Relaxed crystal structures

BaNi2P2 (I4/mmm), relaxed in PBE:
{"group": "I4/mmm", "cell": {"a": 3.941, "c": 11.954}, "sites": [["Ba", "2a", 0, 0, 0], ["Ni", "4d", 0, 0.5, 0.25], ["P", "4e", 0, 0, 0.3412]]}

CsNi2P2 (I4/mmm), relaxed in PBE:
{"group": "I4/mmm", "cell": {"a": 3.926, "c": 13.889}, "sites": [["Cs", "2a", 0, 0, 0], ["Ni", "4d", 0, 0.5, 0.25], ["P", "4e", 0, 0, 0.3261]]}

RbNi2P2 (I4/mmm), relaxed in PBE:
{"group": "I4/mmm", "cell": {"a": 3.91, "c": 13.178}, "sites": [["Rb", "2a", 0, 0, 0], ["Ni", "4d", 0, 0.5, 0.25], ["P", "4e", 0, 0, 0.3311]]}

RbPd2P2 (I4/mmm), relaxed in PBE:
{"group": "I4/mmm", "cell": {"a": 4.246, "c": 13.003}, "sites": [["Rb", "2a", 0, 0, 0], ["Pd", "4d", 0, 0.5, 0.25], ["P", "4e", 0, 0, 0.3355]]}

KNi2Si2 (I4/mmm), relaxed in PBE:
{"group": "I4/mmm", "cell": {"a": 4.016, "c": 12.048}, "sites": [["K", "2a", 0, 0, 0], ["Ni", "4d", 0, 0.5, 0.25], ["Si", "4e", 0, 0, 0.3372]]}

CsNi2Si2 (I4/mmm), relaxed in PBE:
{"group": "I4/mmm", "cell": {"a": 3.905, "c": 14.861}, "sites": [["Cs", "2a", 0, 0, 0], ["Ni", "4d", 0, 0.5, 0.25], ["Si", "4e", 0, 0, 0.3283]]}
